Relaxed point defects in Cd2InLiTe4 (I-4)

Each is one defect in a periodic cell, named by the atoms that it adds and removes. Nearby atoms may have rearranged, and its site needn't be the most stable one. Unless it was free, the lattice is the bulk crystal's, which may come from another functional.

Cd in place of one In atom (Cd33In15Li16Te64, charge -1), relaxed in r2SCAN:
128
Lattice="12.9671 12.9671 0 -12.9671 12.9671 0 0 12.9671 12.9941" pbc="T T T"
In -3.238 3.24 0.002
Cd -0.007 6.474 -0.001
Cd -6.485 12.956 -0.001
In -9.731 16.193 0.006
Cd 0.002 19.44 0
In -3.226 22.687 0.007
In 3.249 22.678 0.002
Cd -0.006 25.926 0.024
Te 8.146 14.565 1.646
Te 1.673 21.036 1.647
Te -1.687 4.898 1.658
Te -4.813 8.077 1.658
Te 1.674 8.079 1.655
Te -8.164 11.371 1.659
Te -1.683 11.37 1.659
Te 4.799 11.367 1.664
Te -11.306 14.577 1.671
Te -4.816 14.566 1.659
Te 1.67 14.561 1.651
Te -8.17 17.855 1.664
Te -1.689 17.853 1.664
Te 4.801 17.856 1.666
Te -4.814 21.046 1.656
Te -1.68 24.325 1.681
Cd -0.003 9.72 3.248
Li -9.725 12.966 3.246
Li -3.241 12.978 3.245
Li 3.244 12.98 3.247
Li 9.72 12.998 3.245
Cd 0.005 16.213 3.246
Li 3.247 19.465 3.25
Li -3.242 6.496 3.252
Li 3.238 6.49 3.254
Cd -6.49 16.205 3.26
Cd 6.491 16.214 3.254
Li -3.235 19.469 3.252
Cd -6.479 22.696 3.258
Cd 0.056 22.709 3.284
Cd 6.479 22.689 3.251
Cd -0.052 29.159 3.289
Te -4.831 11.406 4.832
Te 1.654 11.402 4.833
Te -8.132 14.539 4.848
Te -1.636 14.532 4.843
Te 4.849 14.529 4.843
Te -11.313 17.879 4.829
Te -4.828 17.89 4.83
Te 1.653 17.891 4.835
Te 8.141 17.889 4.837
Te -8.123 21.012 4.843
Te -1.637 21.024 4.835
Te 4.849 21.011 4.849
Te -4.823 24.366 4.833
Te 1.676 24.386 4.809
Te -1.662 27.481 4.817
Te -1.634 8.043 4.851
Cd 3.21 22.724 6.45
In 0.004 12.957 6.498
Cd -3.247 16.206 6.499
Cd 3.243 16.204 6.493
In -6.479 19.44 6.504
In 6.491 19.44 6.49
In 0 19.463 6.494
Cd -9.727 22.679 6.501
Cd -3.206 22.713 6.534
Cd 9.717 22.682 6.494
In -6.459 25.93 6.497
Cd 0.001 25.922 6.494
In 6.466 25.92 6.495
Cd -3.212 29.128 6.455
Cd 3.196 29.14 6.542
In 0.01 32.387 6.5
Te -8.053 17.804 8.147
Te -1.568 17.808 8.149
Te -8.052 24.292 8.148
Te -1.573 11.322 8.153
Te -4.931 14.61 8.154
Te 1.557 14.613 8.159
Te 4.915 17.805 8.152
Te -11.414 21.094 8.162
Te -4.93 21.098 8.152
Te 1.563 21.107 8.154
Te 8.042 21.093 8.163
Te -1.558 24.266 8.169
Te 4.908 24.283 8.154
Te -4.919 27.583 8.163
Te 1.542 27.596 8.181
Te -1.572 30.758 8.151
Li 0.003 9.738 9.749
Cd -3.246 12.973 9.747
Li -6.482 16.224 9.742
Li -0.001 16.223 9.747
Li 6.49 16.218 9.74
Cd -9.722 19.444 9.743
Cd -3.243 19.461 9.738
Cd 3.237 19.459 9.733
Li -6.481 22.704 9.741
Li -0.014 22.71 9.741
Li 6.483 22.707 9.74
Cd -9.721 25.932 9.748
Cd -3.226 25.882 9.704
Cd 3.23 25.982 9.702
Li 0.024 29.178 9.749
Cd -3.232 32.408 9.736
Te -1.587 14.644 11.333
Te -4.877 17.776 11.333
Te 1.609 17.775 11.336
Te -8.069 21.128 11.325
Te -1.586 21.126 11.332
Te 4.897 21.129 11.328
Te -11.363 24.26 11.346
Te -4.889 24.255 11.345
Te 1.62 24.264 11.321
Te 8.091 24.251 11.34
Te -8.07 27.617 11.328
Te -1.599 27.6 11.314
Te 4.907 27.612 11.332
Te -4.876 30.737 11.34
Te 1.608 30.742 11.346
Te -1.588 34.093 11.328
In -3.243 22.682 12.989
In 3.24 22.691 12.986
Cd -0.001 25.922 12.972
Cd 6.478 25.926 12.99
In -3.23 29.154 12.988
In 3.255 29.165 12.991
Cd -6.486 32.408 12.992
Cd 6.482 32.409 12.992
